Relaxed structures: P4/mmm NbRu(101) on P-3m1 SrMg2As2(0001)

5 cells of NbRu(101) on 4 of SrMg2As2(0001), with [10-1] along [11-20]; the film is strained by +0.4% and −3.4% in the plane and +2.1% along its normal. The learned potential PET-MAD placed the film on the substrate, for up to three pairs of terminations. DFT then relaxed up to 6 Å on each side of the interface, with the rest of the substrate held and the rest of the film rigid, and the same atoms of each slab alone.

The interface (24 As, 24 Mg, 30 Nb, 30 Ru and 12 Sr atoms), relaxed in r2SCAN+rVV10:
120
Lattice="4.402 0 0 0 15.2489 0 0 0 48" pbc="T T F"
Mg 2.197 1.274 7.036
Mg 4.398 5.087 7.036
Mg 2.197 8.899 7.036
Mg 4.398 12.711 7.036
As 4.399 2.544 7.622
As 2.198 6.356 7.622
As 4.399 10.168 7.622
As 2.198 13.98 7.622
Sr 0.001 0.004 9.633
Sr 2.202 3.816 9.633
Sr 0.001 7.629 9.633
Sr 2.202 11.441 9.633
As 2.201 1.271 11.552
As 0 5.083 11.552
As 2.201 8.895 11.552
As 0 12.707 11.552
Mg 0 2.542 12.359
Mg 2.201 6.354 12.359
Mg 0 10.166 12.359
Mg 2.201 13.978 12.359
Mg 2.201 1.271 14.257
Mg 0 5.083 14.257
Mg 2.201 8.895 14.257
Mg 0 12.707 14.257
As 0 2.542 15.064
As 2.201 6.354 15.064
As 0 10.166 15.064
As 2.201 13.978 15.064
Sr 0 0 17.002
Sr 2.201 3.812 17.002
Sr 0 7.625 17.002
Sr 2.201 11.437 17.002
As 2.201 1.271 18.941
As 0 5.083 18.941
As 2.201 8.895 18.941
As 0 12.707 18.941
Mg 0 2.542 19.747
Mg 2.201 6.354 19.747
Mg 0 10.166 19.747
Mg 2.201 13.978 19.747
Mg 2.201 1.271 21.646
Mg 0 5.083 21.646
Mg 2.201 8.895 21.646
Mg 0 12.707 21.646
As 4.384 2.53 22.418
As 2.201 6.348 22.414
As 0.013 10.182 22.489
As 2.208 13.959 22.491
Sr 2.114 3.797 24.331
Sr 0.017 7.566 24.337
Sr 0.016 0.051 24.361
Sr 2.265 11.383 24.519
As 2.442 1.318 26.301
As 4.005 5.067 26.282
As 2.472 8.777 26.337
As 3.905 12.578 27.032
Mg 0.343 2.663 27.09
Mg 1.729 6.308 27.051
Mg 0.348 9.926 27.18
Mg 1.5 14.285 27.285
Nb 2.945 1.642 29.21
Nb 3.247 4.777 29.19
Nb 3.057 7.934 29.247
Nb 3.056 10.923 29.336
Nb 3.225 13.89 29.474
Ru 1.018 12.407 29.59
Ru 0.899 0.171 29.691
Ru 0.93 3.232 29.652
Ru 0.896 6.324 29.652
Ru 0.894 9.392 29.722
Ru 3.07 0.223 31.749
Nb 0.871 1.741 31.741
Ru 3.098 3.258 31.691
Nb 0.913 4.78 31.706
Ru 3.103 6.301 31.684
Nb 0.885 7.815 31.744
Ru 3.067 9.34 31.722
Ru 3.041 12.394 31.735
Nb 0.847 10.883 31.771
Nb 0.874 13.932 31.797
Ru 0.907 0.215 33.904
Ru 0.919 3.261 33.874
Ru 0.92 6.29 33.873
Ru 0.907 9.342 33.887
Ru 0.898 12.398 33.9
Nb 3.13 1.746 34.131
Nb 3.136 4.777 34.107
Nb 3.131 7.81 34.133
Nb 3.12 10.861 34.154
Nb 3.119 13.936 34.155
Ru 3.651 0.202 36.341
Nb 1.45 1.727 36.341
Ru 3.651 3.252 36.341
Nb 1.45 4.777 36.341
Ru 3.651 6.302 36.341
Nb 1.45 7.827 36.341
Ru 3.651 9.351 36.341
Nb 1.45 10.876 36.341
Ru 3.651 12.401 36.341
Nb 1.45 13.926 36.341
Nb 3.714 1.728 38.611
Nb 3.714 4.777 38.611
Nb 3.714 7.827 38.611
Nb 3.714 10.877 38.611
Nb 3.714 13.927 38.611
Ru 1.52 0.204 38.722
Ru 1.52 3.254 38.722
Ru 1.52 6.304 38.722
Ru 1.52 9.353 38.722
Ru 1.52 12.403 38.722
Ru 3.722 0.203 40.741
Ru 3.722 3.253 40.741
Ru 3.722 6.302 40.741
Ru 3.722 9.352 40.741
Ru 3.722 12.402 40.741
Nb 1.516 1.727 40.984
Nb 1.516 4.777 40.984
Nb 1.516 7.827 40.984
Nb 1.516 10.876 40.984
Nb 1.516 13.926 40.984

The strained slab of P4/mmm NbRu(101) alone (30 Nb and 30 Ru atoms), relaxed in r2SCAN+rVV10:
60
Lattice="4.402 0 0 0 15.2489 0 0 0 25.6" pbc="T T F"
Nb 3.12 1.666 6.948
Nb 3.12 4.716 6.948
Nb 3.12 7.766 6.948
Nb 3.12 10.816 6.948
Nb 3.12 13.865 6.948
Ru 0.91 0.142 7.222
Ru 0.91 3.192 7.222
Ru 0.91 6.242 7.222
Ru 0.91 9.292 7.222
Ru 0.91 12.341 7.222
Ru 3.088 0.141 9.178
Ru 3.087 3.191 9.178
Ru 3.088 6.241 9.178
Ru 3.088 9.29 9.178
Ru 3.088 12.34 9.178
Nb 0.915 1.668 9.384
Nb 0.915 4.718 9.384
Nb 0.915 7.768 9.384
Nb 0.915 10.817 9.384
Nb 0.915 13.867 9.385
Nb 3.552 1.659 11.558
Nb 3.552 4.709 11.558
Nb 3.552 7.759 11.558
Nb 3.552 10.808 11.558
Nb 3.552 13.858 11.558
Ru 1.4 0.135 11.793
Ru 1.401 3.185 11.793
Ru 1.401 6.234 11.793
Ru 1.401 9.284 11.793
Ru 1.4 12.334 11.793
Ru 3.659 0.133 13.96
Nb 1.458 1.658 13.96
Ru 3.659 3.183 13.96
Nb 1.458 4.708 13.96
Ru 3.659 6.233 13.96
Nb 1.458 7.758 13.96
Ru 3.659 9.283 13.96
Nb 1.458 10.808 13.96
Ru 3.659 12.332 13.96
Nb 1.458 13.857 13.96
Nb 3.722 1.659 16.231
Nb 3.722 4.708 16.231
Nb 3.722 7.758 16.231
Nb 3.722 10.808 16.231
Nb 3.722 13.858 16.231
Ru 1.528 0.135 16.341
Ru 1.528 3.185 16.341
Ru 1.528 6.235 16.341
Ru 1.528 9.285 16.341
Ru 1.528 12.334 16.341
Ru 3.73 0.134 18.36
Ru 3.73 3.184 18.36
Ru 3.73 6.234 18.36
Ru 3.73 9.283 18.36
Ru 3.73 12.333 18.36
Nb 1.524 1.658 18.603
Nb 1.524 4.708 18.603
Nb 1.524 7.758 18.603
Nb 1.524 10.808 18.603
Nb 1.524 13.857 18.603
